Relaxed structures from a DFT study of these cases:
- a C dangling bond (backed by three Si) with added SH near the interface of SiO2 on the polar faces of 4H-SiC
- a C dangling bond (backed by three Si) near the interface of SiO2 on the polar faces of 4H-SiC

They can include metastable forms and reference structures, such as a clean host or a free molecule. Learned potentials proposed many of the starting structures, and made any amorphous part.

A periodic cell (C91H8O63SSi120, charge +1, net moment 1 μB), relaxed in r2SCAN:
283
Lattice="11.0972 0 0 -0.4268 11.089 0 -0.8096 0.6209 25.9901" pbc="T T T"
C 4.051 4.632 0.484
C 4.926 1.628 0.631
C 3.15 7.609 0.621
C 10.831 0.1 0.739
C 7.932 1.029 0.749
C 1.892 2.405 0.721
C 0.945 5.293 0.724
C 6.145 6.855 0.691
C 8.259 9.018 0.691
C 2.307 10.556 0.724
C 9.993 3.029 0.77
C 7.016 3.879 0.777
C 9.162 6.057 0.803
C 0.169 8.278 0.79
C 5.284 9.804 0.759
Si 2.743 5.847 1.175
Si 3.662 2.911 1.257
Si 5.728 5.129 1.292
Si 4.861 8.075 1.323
Si 1.881 8.807 1.334
Si 7.011 10.306 1.266
Si 4.024 11.035 1.348
Si 1.432 0.632 1.353
Si 6.581 2.169 1.366
Si 0.547 3.591 1.415
Si 8.714 4.312 1.392
Si -0.255 6.587 1.442
Si 7.834 7.316 1.353
Si 9.963 9.484 1.372
Si 9.609 1.346 1.495
C 2.736 5.836 3.119
C 1.456 0.673 3.228
C 6.578 2.147 3.24
C 3.611 2.896 3.16
C 5.714 5.107 3.189
C 7.862 7.314 3.229
C 4.863 8.066 3.204
C 1.891 8.802 3.217
C 9.986 9.516 3.247
C 7.017 10.304 3.182
C 4.021 11.03 3.224
C 9.588 1.38 3.323
C 0.604 3.602 3.263
C 8.722 4.349 3.257
C -0.239 6.566 3.283
Si 3.176 1.171 3.85
Si 2.332 4.124 3.826
Si 4.437 6.338 3.823
Si 1.483 7.069 3.849
Si 6.576 8.565 3.836
Si 6.157 0.422 3.861
Si 0.193 1.885 3.921
Si 8.284 2.626 3.894
Si 5.303 3.386 3.853
Si 10.424 4.844 3.899
Si 7.424 5.591 3.856
Si 9.565 7.802 3.891
Si 3.594 9.301 3.859
Si 0.605 10.022 3.87
Si 8.709 10.742 3.897
C 6.158 0.413 5.748
C 3.173 1.169 5.747
C 5.302 3.378 5.743
C 2.332 4.122 5.728
C 7.432 5.592 5.742
C 4.443 6.34 5.722
C 1.482 7.071 5.739
C 6.579 8.561 5.73
C 3.597 9.301 5.749
C 0.191 1.892 5.787
C 8.287 2.627 5.767
C 10.432 4.846 5.767
C 9.574 7.805 5.766
C 0.611 10.03 5.76
C 8.712 10.751 5.772
Si 1.472 0.665 6.404
Si 9.568 1.391 6.39
Si 6.575 2.133 6.381
Si 3.603 2.889 6.388
Si 0.63 3.625 6.384
Si 8.716 4.357 6.378
Si 5.719 5.109 6.365
Si 2.752 5.842 6.384
Si -0.226 6.577 6.375
Si 7.854 7.325 6.366
Si 4.874 8.064 6.372
Si 1.898 8.797 6.388
Si 10.001 9.53 6.399
Si 7.004 10.274 6.398
Si 4.026 11.022 6.39
C 8.724 4.357 8.248
C 5.719 5.112 8.243
C -0.22 6.582 8.245
C 7.855 7.332 8.237
C 1.472 0.67 8.288
C 9.57 1.391 8.256
C 6.574 2.126 8.258
C 3.605 2.885 8.281
C 0.637 3.627 8.257
C 2.751 5.841 8.276
C 4.879 8.064 8.262
C 1.899 8.797 8.274
C 10.005 9.536 8.279
C 7.007 10.279 8.284
C 4.027 11.02 8.282
Si 6.985 3.858 8.843
Si 9.155 6.115 8.833
Si 7.867 0.917 8.921
Si 4.876 1.651 8.942
Si 1.903 2.401 8.928
Si 10.032 3.106 8.856
Si 4.026 4.608 8.921
Si 1.046 5.346 8.915
Si 6.157 6.832 8.894
Si 3.181 7.567 8.919
Si 0.191 8.301 8.906
Si 8.29 9.046 8.908
Si 5.302 9.784 8.925
Si 2.325 10.523 8.919
Si -0.67 11.266 8.913
C 10.046 3.096 10.714
C 6.98 3.85 10.691
C 9.157 6.121 10.679
C 7.874 0.924 10.827
C 1.903 2.41 10.831
C 4.033 4.611 10.824
C 1.046 5.344 10.821
C 6.161 6.832 10.788
C 3.188 7.57 10.822
C 0.189 8.297 10.793
C 8.292 9.046 10.8
C 5.305 9.785 10.826
C 2.322 10.525 10.804
C -0.672 11.276 10.801
C 4.876 1.651 10.867
Si 8.727 4.356 11.112
Si 1.468 0.676 11.417
Si 5.766 5.094 11.397
Si -0.262 6.563 11.407
Si 7.877 7.301 11.399
Si 1.892 8.801 11.427
Si 10.01 9.544 11.406
Si 7.016 10.28 11.447
Si 9.583 1.427 11.461
Si 6.601 2.165 11.458
Si 3.597 2.902 11.504
Si 0.599 3.623 11.463
Si 2.76 5.846 11.46
Si 4.897 8.062 11.47
Si 4.018 10.999 11.484
C 8.736 4.341 12.835
C 1.475 0.679 13.273
C 5.812 5.082 13.276
C -0.288 6.536 13.308
C 7.898 7.273 13.295
C 1.876 8.798 13.301
C 10.014 9.561 13.274
C 7.019 10.281 13.334
C 9.583 1.456 13.437
C 6.617 2.178 13.389
C 0.563 3.628 13.415
C 2.781 5.862 13.362
C 4.917 8.058 13.411
C 4.018 10.982 13.404
C 3.582 2.921 13.464
Si 7.633 5.44 13.81
Si 8.353 2.881 13.893
Si 10.193 4.795 13.863
Si 4.552 6.301 13.93
Si 1.419 7.074 13.906
Si 9.593 7.818 13.862
Si 0.616 10.047 13.898
Si 8.727 10.782 13.938
Si 6.168 0.429 13.97
Si 3.163 1.149 13.97
Si 0.225 1.876 14.002
Si 5.346 3.414 13.97
Si 2.248 4.197 14.042
Si 6.66 8.53 13.976
Si 3.556 9.219 14.039
C 8.716 4.409 15.16
H 1.26 7.147 15.353
O 9.536 7.955 15.493
O 0.673 10.215 15.545
O 6.061 0.429 15.586
O 2.962 1.03 15.602
O 5.509 3.626 15.603
O 4.792 6.168 15.56
O 6.988 8.573 15.61
O 8.733 10.531 15.571
O 0.434 1.663 15.663
O 2.007 4.483 15.657
O 3.333 8.95 15.658
Si 8.487 9.021 16.142
Si 1.537 0.548 16.232
H 8.696 4.451 16.245
Si 5.192 4.919 16.527
Si 6.237 0.746 17.145
H 10.419 1.751 17.083
Si 2.409 5.142 17.089
O 2.449 6.757 17.1
Si 3.093 8.25 17.117
O 7.462 1.787 17.306
O 3.887 4.58 17.422
O 6.289 5.288 17.652
O 8.762 8.984 17.711
O 4.903 1.453 17.751
O 4.557 8.181 17.79
O 1.231 11.508 17.835
O 10.033 1.538 17.945
O 6.099 10.409 17.873
O 2.112 9.112 18.078
O 1.496 4.574 18.299
Si 8.623 2.166 18.363
O 8.743 3.788 18.492
Si 5.593 9.069 18.639
O 8.97 6.5 18.683
Si 8.404 8.001 18.938
Si 1.499 10.332 18.945
Si 4.583 2.22 19.144
O 6.792 8.068 19.054
Si 5.903 5.048 19.249
O 3.018 2.6 19.269
O 5.511 3.491 19.414
Si 8.721 5.091 19.454
Si 1.905 3.704 19.612
H 4.857 5.943 19.733
O 0.093 10.008 19.666
O 8.185 1.48 19.768
O 4.869 9.559 19.987
O 7.255 5.237 20.126
O 0.56 2.993 20.174
O 2.523 10.684 20.176
O 4.994 1.173 20.301
O 9.061 8.594 20.281
O 9.83 4.883 20.611
Si 4.077 10.774 20.67
O 2.457 4.684 20.817
Si -0.991 9.697 20.817
Si -0.488 3.616 21.245
Si 8.705 1.185 21.258
O 9.285 11.004 21.308
O 9.568 2.491 21.722
O 1.038 6.723 21.713
Si 1.689 5.29 22.105
O -0.246 9.034 22.105
O 7.395 0.938 22.2
O 4.541 10.68 22.229
O 0.452 4.244 22.45
Si 0.17 7.624 22.74
Si 5.663 11.534 23.041
O 9.937 6.769 23.175
O 2.6 5.559 23.422
O 5.303 1.615 23.802
O 8.812 4.442 24.097
O 1.103 7.829 24.058
O 4.085 3.683 24.2
O 2.749 1.447 24.293
O 9.611 1.962 24.283
O 5.113 5.962 24.311
O 3.905 8.125 24.268
O 6.649 8.243 24.26
O 2.308 10.026 24.29
O 8.732 10.294 24.327
O 6.191 10.673 24.298
O -0.008 11.333 24.309
Si 9.525 5.886 24.448
H 0.057 2.717 24.486
Si 3.692 5.174 24.564
Si 4.135 2.185 24.725
Si 5.31 7.493 24.813
Si 2.404 8.489 24.756
Si 7.304 9.648 24.826
Si 1.504 11.27 24.868
Si 9.594 11.576 24.87
Si 8.708 3.108 25.044
S 1.1 3.42 25.001
O 7.364 2.158 25.346
O -0.156 5.734 25.302
O 8.489 6.759 25.341
H 6.231 4.486 25.673
H -0.666 8.841 25.685
H 4.448 10.431 25.655

A periodic cell (C91H8O63SSi120, charge +2), relaxed in r2SCAN:
283
Lattice="11.0972 0 0 -0.4268 11.089 0 -0.8096 0.6209 25.9901" pbc="T T T"
C 4.048 4.636 0.479
C 4.922 1.63 0.628
C 3.15 7.614 0.618
C 10.828 0.1 0.736
C 7.928 1.03 0.745
C 1.892 2.415 0.701
C 0.943 5.285 0.71
C 6.144 6.858 0.688
C 8.258 9.019 0.689
C 2.305 10.564 0.718
C 9.988 3.027 0.768
C 7.011 3.879 0.773
C 9.165 6.055 0.794
C 0.17 8.278 0.787
C 5.281 9.807 0.756
Si 2.744 5.855 1.174
Si 3.66 2.919 1.253
Si 5.725 5.133 1.289
Si 7.83 7.322 1.349
Si 4.86 8.079 1.32
Si 1.88 8.813 1.331
Si 7.007 10.309 1.261
Si 4.021 11.039 1.345
Si 1.424 0.635 1.351
Si 6.575 2.171 1.363
Si 0.531 3.591 1.419
Si 8.708 4.311 1.388
Si -0.262 6.596 1.444
Si 9.958 9.487 1.37
Si 9.603 1.345 1.495
C 2.734 5.838 3.116
C 1.454 0.677 3.224
C 6.576 2.148 3.238
C 3.609 2.898 3.157
C 5.713 5.109 3.186
C 7.862 7.314 3.225
C 4.862 8.068 3.202
C 1.89 8.806 3.214
C 9.986 9.518 3.245
C 7.016 10.305 3.179
C 4.019 11.032 3.222
C 9.585 1.38 3.322
C 0.602 3.602 3.261
C 8.72 4.351 3.254
C -0.237 6.566 3.28
Si 3.174 1.174 3.847
Si 5.3 3.388 3.85
Si 2.331 4.127 3.824
Si 4.436 6.34 3.821
Si 1.485 7.074 3.848
Si 6.573 8.567 3.833
Si 6.154 0.423 3.859
Si 0.189 1.884 3.922
Si 8.281 2.627 3.892
Si 10.419 4.846 3.898
Si 7.421 5.592 3.854
Si 9.562 7.806 3.89
Si 3.594 9.304 3.857
Si 0.604 10.024 3.868
Si 8.705 10.743 3.896
C 6.158 0.413 5.746
C 3.172 1.17 5.745
C 5.301 3.379 5.741
C 2.331 4.123 5.727
C 7.431 5.593 5.74
C 4.442 6.341 5.72
C 1.482 7.073 5.737
C 6.579 8.562 5.728
C 3.597 9.301 5.748
C 0.19 1.893 5.787
C 8.286 2.628 5.765
C 10.431 4.847 5.766
C 9.574 7.805 5.763
C 0.611 10.031 5.758
C 8.712 10.751 5.771
Si 1.473 0.666 6.403
Si 9.568 1.392 6.389
Si 6.574 2.133 6.379
Si 3.602 2.889 6.387
Si 0.629 3.625 6.384
Si 8.714 4.357 6.376
Si 5.718 5.109 6.363
Si 2.752 5.843 6.382
Si -0.225 6.578 6.374
Si 7.853 7.325 6.364
Si 4.873 8.065 6.37
Si 1.899 8.798 6.386
Si 10.002 9.531 6.398
Si 7.003 10.274 6.396
Si 4.026 11.023 6.388
C 8.723 4.357 8.247
C 5.719 5.112 8.241
C -0.22 6.581 8.245
C 7.855 7.333 8.235
C 1.472 0.67 8.287
C 9.569 1.39 8.257
C 6.573 2.126 8.257
C 3.605 2.885 8.281
C 0.636 3.628 8.258
C 2.751 5.842 8.275
C 4.879 8.064 8.261
C 1.899 8.798 8.272
C 10.005 9.536 8.277
C 7.007 10.279 8.283
C 4.026 11.021 8.281
Si 6.984 3.856 8.842
Si 9.156 6.115 8.832
Si 7.867 0.916 8.921
Si 4.876 1.65 8.943
Si 1.904 2.399 8.93
Si 10.032 3.106 8.858
Si 4.027 4.607 8.921
Si 1.047 5.346 8.917
Si 6.157 6.831 8.893
Si 3.183 7.566 8.919
Si 0.193 8.301 8.906
Si 8.291 9.046 8.908
Si 5.302 9.783 8.925
Si 2.326 10.522 8.919
Si -0.669 11.265 8.914
C 10.047 3.095 10.718
C 6.979 3.849 10.689
C 9.157 6.121 10.678
C 7.874 0.923 10.827
C 1.903 2.41 10.831
C 4.033 4.61 10.824
C 1.047 5.344 10.822
C 6.161 6.831 10.786
C 3.188 7.57 10.821
C 0.189 8.296 10.792
C 8.292 9.046 10.799
C 5.305 9.785 10.825
C 2.323 10.525 10.804
C -0.672 11.276 10.801
C 4.875 1.651 10.867
Si 8.722 4.361 11.113
Si 1.467 0.678 11.421
Si 5.764 5.096 11.399
Si -0.264 6.564 11.411
Si 7.875 7.303 11.401
Si 1.891 8.802 11.431
Si 10.007 9.545 11.41
Si 9.58 1.427 11.468
Si 6.6 2.166 11.462
Si 3.596 2.903 11.51
Si 0.598 3.625 11.47
Si 2.759 5.848 11.464
Si 4.896 8.064 11.474
Si 7.014 10.281 11.451
Si 4.016 11.001 11.489
C 8.743 4.333 12.836
C 1.477 0.677 13.274
C 5.817 5.079 13.275
C -0.286 6.534 13.309
C 7.901 7.269 13.294
C 1.878 8.796 13.302
C 10.017 9.558 13.275
C 7.021 10.278 13.334
C 9.585 1.452 13.439
C 6.619 2.175 13.39
C 0.566 3.626 13.416
C 2.785 5.861 13.364
C 4.92 8.055 13.411
C 4.019 10.98 13.405
C 3.584 2.92 13.465
Si 7.634 5.439 13.816
Si 8.353 2.879 13.9
Si 10.194 4.794 13.87
Si 4.554 6.301 13.936
Si 1.419 7.074 13.913
Si 9.594 7.817 13.868
Si 0.617 10.047 13.904
Si 8.727 10.779 13.946
Si 6.168 0.427 13.977
Si 3.164 1.148 13.976
Si 0.227 1.875 14.01
Si 5.347 3.414 13.978
Si 6.661 8.529 13.982
Si 3.556 9.218 14.047
Si 2.249 4.197 14.05
C 8.714 4.409 15.161
H 1.258 7.146 15.359
O 9.537 7.953 15.496
O 0.674 10.216 15.547
O 6.062 0.426 15.589
O 2.963 1.028 15.605
O 5.515 3.628 15.605
O 4.8 6.167 15.561
O 6.991 8.57 15.611
O 8.735 10.528 15.575
O 0.438 1.664 15.665
O 2.003 4.485 15.659
O 3.333 8.945 15.66
Si 1.538 0.547 16.241
H 8.691 4.452 16.246
Si 8.488 9.018 16.152
Si 5.195 4.919 16.535
H 10.428 1.762 17.101
Si 2.407 5.141 17.095
O 2.449 6.756 17.097
Si 3.094 8.249 17.125
Si 6.242 0.742 17.152
O 7.468 1.782 17.302
O 3.886 4.577 17.419
O 6.29 5.289 17.657
O 8.763 8.982 17.717
O 4.907 1.45 17.753
O 4.559 8.178 17.79
O 1.231 11.508 17.841
O 6.104 10.402 17.873
O 10.035 1.532 17.955
O 2.112 9.113 18.078
O 1.494 4.569 18.3
Si 8.624 2.165 18.366
O 8.746 3.788 18.485
Si 5.595 9.065 18.643
O 8.972 6.498 18.682
Si 8.405 7.997 18.945
Si 1.498 10.33 18.952
Si 4.586 2.217 19.147
O 6.793 8.064 19.057
O 3.021 2.597 19.266
Si 5.908 5.046 19.257
O 5.514 3.489 19.413
Si 8.725 5.088 19.452
Si 1.907 3.697 19.612
H 4.86 5.94 19.739
O 0.091 10.005 19.668
O 8.18 1.484 19.771
O 4.868 9.557 19.988
O 7.262 5.233 20.129
O 0.565 2.985 20.177
O 2.522 10.682 20.181
O 4.995 1.171 20.305
O 9.062 8.589 20.287
O 9.837 4.878 20.606
Si 4.076 10.772 20.671
O 2.459 4.681 20.814
Si -0.993 9.698 20.818
Si -0.485 3.612 21.244
Si 8.704 1.186 21.258
O 9.282 11.004 21.309
O 9.569 2.49 21.726
O 1.045 6.727 21.708
Si 1.691 5.29 22.098
O -0.246 9.038 22.109
O 7.397 0.938 22.206
O 4.539 10.676 22.231
O 0.453 4.247 22.45
Si 0.176 7.627 22.733
Si 5.663 11.531 23.038
O 9.947 6.763 23.171
O 2.6 5.562 23.418
O 5.305 1.612 23.806
O 8.804 4.443 24.1
O 1.102 7.827 24.06
O 4.09 3.686 24.2
O 2.747 1.453 24.287
O 9.607 1.963 24.282
O 5.116 5.963 24.311
O 3.908 8.129 24.267
O 6.659 8.235 24.265
O 2.308 10.029 24.288
O 8.733 10.292 24.326
O 6.187 10.667 24.298
O -0.01 11.336 24.305
Si 9.528 5.88 24.435
H 0.053 2.727 24.48
Si 3.693 5.177 24.554
Si 4.135 2.187 24.718
Si 2.405 8.492 24.748
Si 5.311 7.495 24.807
Si 7.304 9.647 24.82
Si 1.503 11.275 24.858
Si 9.593 11.576 24.863
Si 8.702 3.105 25.039
S 1.099 3.428 24.991
O 7.36 2.155 25.346
O -0.151 5.722 25.307
O 8.519 6.77 25.344
H 6.226 4.485 25.669
H -0.666 8.84 25.682
H 4.446 10.434 25.652

A periodic cell (C91H8O63SSi120, charge +1, net moment 1 μB), relaxed in HSE06:
283
Lattice="11.0972 0 0 -0.4268 11.089 0 -0.8096 0.6209 25.9901" pbc="T T T"
C 4.055 4.626 0.498
C 3.154 7.604 0.638
C 4.935 1.622 0.651
C 1.902 2.399 0.739
C 0.951 5.286 0.736
C 6.148 6.851 0.71
C 8.262 9.017 0.708
C 2.314 10.552 0.749
C 10.837 0.098 0.765
C 7.943 1.029 0.761
C 10.001 3.026 0.797
C 7.023 3.875 0.795
C 9.17 6.054 0.813
C 0.174 8.275 0.81
C 5.293 9.801 0.777
Si 2.747 5.841 1.191
Si 3.673 2.907 1.275
Si 5.733 5.123 1.307
Si 4.866 8.071 1.339
Si 7.019 10.307 1.285
Si 1.438 0.627 1.376
Si 6.59 2.165 1.385
Si 0.555 3.589 1.436
Si 8.721 4.31 1.411
Si 7.841 7.311 1.365
Si 1.886 8.802 1.354
Si 9.967 9.479 1.391
Si 4.032 11.03 1.368
Si 9.616 1.342 1.519
Si -0.246 6.58 1.457
C 2.743 5.83 3.13
C 1.464 0.669 3.245
C 3.619 2.89 3.174
C 5.72 5.102 3.201
C 7.868 7.309 3.24
C 4.869 8.062 3.218
C 1.898 8.797 3.233
C 7.024 10.301 3.196
C 4.028 11.025 3.24
C 9.595 1.375 3.343
C 6.586 2.142 3.256
C 0.612 3.595 3.28
C 8.729 4.345 3.273
C -0.231 6.561 3.298
C 9.992 9.511 3.263
Si 2.34 4.119 3.838
Si 4.443 6.333 3.833
Si 6.583 8.561 3.845
Si 6.164 0.416 3.874
Si 3.183 1.166 3.863
Si 0.2 1.879 3.935
Si 8.291 2.622 3.907
Si 5.31 3.381 3.865
Si 10.432 4.839 3.911
Si 7.43 5.586 3.867
Si 1.491 7.064 3.861
Si 9.572 7.796 3.901
Si 3.601 9.296 3.872
Si 0.612 10.016 3.883
Si 8.715 10.736 3.911
C 2.34 4.116 5.736
C 7.438 5.586 5.749
C 4.449 6.334 5.729
C 1.49 7.065 5.747
C 6.585 8.556 5.737
C 6.165 0.406 5.757
C 3.18 1.163 5.756
C 0.198 1.886 5.797
C 8.294 2.622 5.776
C 5.309 3.372 5.751
C 10.44 4.839 5.776
C 9.581 7.798 5.773
C 3.604 9.295 5.758
C 0.618 10.024 5.769
C 8.719 10.744 5.782
Si 1.48 0.659 6.411
Si 9.575 1.384 6.394
Si 6.582 2.127 6.387
Si 3.61 2.883 6.395
Si 0.638 3.618 6.389
Si 8.723 4.352 6.383
Si 5.726 5.104 6.369
Si 2.76 5.836 6.389
Si -0.218 6.571 6.379
Si 7.86 7.319 6.369
Si 4.881 8.058 6.377
Si 1.905 8.79 6.393
Si 10.008 9.523 6.405
Si 7.01 10.267 6.404
Si 4.033 11.016 6.396
C 5.725 5.106 8.243
C -0.212 6.575 8.246
C 7.861 7.326 8.237
C 1.48 0.662 8.291
C 9.577 1.383 8.258
C 6.58 2.118 8.26
C 3.613 2.877 8.284
C 0.645 3.62 8.258
C 8.73 4.35 8.251
C 2.758 5.834 8.278
C 4.886 8.057 8.264
C 1.906 8.79 8.276
C 10.012 9.528 8.281
C 7.013 10.272 8.287
C 4.034 11.014 8.285
Si 6.991 3.851 8.839
Si 9.162 6.109 8.828
Si 7.874 0.91 8.921
Si 4.882 1.644 8.944
Si 1.91 2.393 8.929
Si 10.04 3.098 8.853
Si 4.034 4.601 8.921
Si 1.053 5.339 8.915
Si 6.164 6.825 8.892
Si 3.188 7.559 8.918
Si 0.199 8.294 8.904
Si 8.297 9.039 8.907
Si 5.308 9.777 8.925
Si 2.332 10.515 8.919
Si -0.664 11.259 8.912
C 10.055 3.086 10.707
C 6.985 3.841 10.683
C 9.165 6.114 10.67
C 7.881 0.916 10.824
C 1.91 2.403 10.828
C 4.04 4.602 10.82
C 1.054 5.335 10.817
C 6.168 6.824 10.782
C 3.195 7.562 10.817
C 0.196 8.288 10.788
C 8.298 9.039 10.795
C 5.311 9.778 10.823
C 2.33 10.517 10.802
C -0.666 11.268 10.797
C 4.882 1.643 10.865
Si 8.735 4.347 11.092
Si 1.475 0.668 11.409
Si 5.774 5.086 11.388
Si -0.255 6.554 11.398
Si 7.885 7.292 11.389
Si 1.9 8.792 11.419
Si 10.017 9.536 11.396
Si 7.023 10.273 11.44
Si 9.59 1.419 11.456
Si 6.608 2.158 11.452
Si 3.604 2.894 11.5
Si 0.606 3.614 11.458
Si 2.767 5.837 11.452
Si 4.904 8.054 11.464
Si 4.025 10.991 11.481
C 8.744 4.331 12.812
C 1.481 0.67 13.262
C 5.823 5.074 13.263
C -0.281 6.524 13.294
C 7.905 7.261 13.28
C 1.883 8.789 13.29
C 10.021 9.55 13.261
C 7.025 10.273 13.324
C 9.588 1.446 13.426
C 6.625 2.171 13.378
C 0.568 3.619 13.405
C 2.79 5.853 13.35
C 4.924 8.049 13.401
C 4.025 10.973 13.4
C 3.588 2.914 13.456
Si 10.198 4.785 13.842
Si 7.643 5.429 13.788
Si 9.601 7.806 13.843
Si 8.361 2.874 13.871
Si 4.561 6.292 13.916
Si 1.426 7.063 13.891
Si 0.623 10.038 13.882
Si 8.734 10.768 13.925
Si 6.176 0.423 13.962
Si 3.166 1.14 13.96
Si 0.23 1.865 13.991
Si 5.354 3.408 13.957
Si 2.253 4.189 14.03
Si 6.67 8.519 13.958
Si 3.561 9.209 14.031
C 8.724 4.4 15.128
H 1.268 7.133 15.338
O 4.802 6.157 15.543
O 9.545 7.938 15.472
O 0.677 10.206 15.526
O 6.078 0.436 15.578
O 2.959 1.02 15.589
O 0.435 1.649 15.649
O 5.518 3.624 15.586
O 2.008 4.481 15.644
O 7 8.557 15.587
O 3.337 8.937 15.648
O 8.742 10.509 15.554
Si 8.496 8.999 16.12
Si 1.537 0.534 16.215
H 8.707 4.441 16.213
Si 5.196 4.911 16.511
Si 6.239 0.743 17.139
H 10.421 1.758 17.071
Si 2.413 5.138 17.072
O 2.453 6.751 17.079
Si 3.09 8.244 17.107
O 7.469 1.77 17.32
O 3.889 4.575 17.4
O 6.283 5.273 17.643
O 4.909 1.459 17.739
O 8.763 8.951 17.688
O 4.545 8.188 17.793
O 1.23 11.484 17.817
O 10.042 1.553 17.936
O 6.083 10.404 17.864
O 2.098 9.092 18.064
O 1.509 4.581 18.293
Si 8.632 2.162 18.367
O 8.737 3.784 18.491
Si 5.59 9.067 18.636
O 8.967 6.487 18.7
Si 8.402 7.991 18.927
Si 1.498 10.315 18.933
O 6.793 8.069 19.042
Si 4.576 2.217 19.132
Si 5.893 5.039 19.238
O 3.013 2.6 19.258
O 5.496 3.488 19.413
Si 8.71 5.077 19.463
Si 1.909 3.709 19.605
H 4.85 5.94 19.716
O 0.1 10.004 19.673
O 8.213 1.479 19.776
O 4.883 9.556 19.992
O 7.24 5.226 20.12
O 0.562 3.005 20.163
O 2.532 10.664 20.155
O 4.982 1.168 20.284
O 9.061 8.595 20.261
O 9.807 4.854 20.628
Si 4.08 10.769 20.66
O 2.462 4.68 20.815
Si -0.988 9.682 20.814
Si -0.481 3.603 21.248
Si 8.718 1.171 21.265
O 9.284 10.981 21.314
O 9.599 2.46 21.737
O 1.048 6.705 21.732
Si 1.7 5.271 22.111
O -0.25 9.004 22.096
O 7.399 0.938 22.2
O 4.545 10.691 22.218
O 0.465 4.225 22.448
Si 0.18 7.609 22.752
Si 5.668 11.531 23.04
O 9.955 6.754 23.204
O 2.607 5.527 23.432
O 5.302 1.596 23.822
O 8.817 4.437 24.131
O 1.117 7.833 24.062
O 4.106 3.676 24.227
O 2.742 1.458 24.329
O 9.631 1.968 24.319
O 5.111 5.963 24.33
O 3.91 8.125 24.29
O 6.654 8.237 24.292
O 2.315 10.03 24.317
O 6.197 10.66 24.288
O -0.003 11.332 24.341
O 8.734 10.302 24.358
H 0.061 2.722 24.516
Si 9.539 5.876 24.477
Si 3.699 5.164 24.58
Si 4.142 2.178 24.746
Si 5.311 7.491 24.834
Si 2.41 8.492 24.773
Si 7.305 9.648 24.843
Si 1.509 11.27 24.896
Si 9.601 11.577 24.901
S 1.112 3.413 25.034
Si 8.717 3.104 25.075
O -0.147 5.705 25.328
O 7.379 2.15 25.379
O 8.508 6.75 25.368
H 6.238 4.483 25.691
H -0.66 8.841 25.707
H 4.46 10.43 25.674
